Computed properties of Mn5Ga2C3 (R-3m)

Mn5Ga2C3 was built from Ti5Ga2C3 (R-3m; itself a constructed crystal) by replacing Ti by Mn.

The geometry is from PBEsol (VASP, 520 eV cutoff) under symmetry constraints. Single-point runs followed with r2SCAN (VASP). Values from the machine-learned potential MACE-MPA-0 follow a separate relaxation.

Computing times, on virtual CPUs of a shared Intel Xeon server
Method | k-points | One run
PBEsol (VASP) | 12×12×12 | not given
r2SCAN (VASP) | 12×12×12 | not given
MACE-MPA-0 | n/a | under 1 s on 1 CPU
PBEsol+DMFT (w2dynamics) | 14×14×14 | 16 min on 16 CPUs
One run is the wall time to compute the 10-atom cell from scratch, at fixed geometry with those k-points, plus any analysis of its bands, orbitals and charges, which differs between methods. DMFT's k-points and times are for primitive cells, which can have fewer atoms, and one run covers its bands and all the iterations of its loop.

The formation energy's elemental references include diamond-cubic C and antiferromagnetic fcc Mn. The density of states is a broadened average over interpolated bands, and can be 20% or more from the value at the Fermi level itself. The spins were started parallel, and another order may lie lower.

The crystal is trigonal (R-3m). Its primitive cell in extended XYZ format, in Å:
10
Lattice="2.8475 0 0 -1.4238 -2.466 0 0 1.644 -14.4724" pbc="T T T"
C 1.424 0.822 -7.236
C 1.424 0.822 -13.263
C 0 -1.644 -1.21
Mn 0 0 0
Mn 1.424 -0.822 -6.204
Mn 0 0 -8.268
Mn 1.424 -0.822 -2.186
Mn 0 0 -12.287
Ga 1.424 -0.822 -10.263
Ga 0 0 -4.209

Property | PBEsol | MACE-MPA-0 | r2SCAN
Formation energy (eV/atom) | −0.160 | −0.140 | n/a
Spin moment per atom (μB) | 0.84 | n/a | 1.14
Volume per atom (Å³) | 10.16 | 10.37 | n/a
Bulk modulus (GPa) | n/a | 120 | n/a
Density of states at E_F (states/eV per atom) | 0.62 | n/a | 0.44

It has no band gap in PBEsol, and the states at the Fermi level are mainly Mn d. Dynamical mean-field theory (PBEsol+DMFT in w2dynamics; U = 6 eV and J = 0.76 eV on Mn d) describes the paramagnet at 600 K. Such results depend on U and J. The paramagnet is a bad metal, in which d electrons of Mn scatter too strongly to form quasiparticles, so it has no mass enhancement. It has unscreened d moments of up to 1.7 μB.

At 0 K, MACE-MPA-0 finds no imaginary vibration in a supercell of 40 atoms.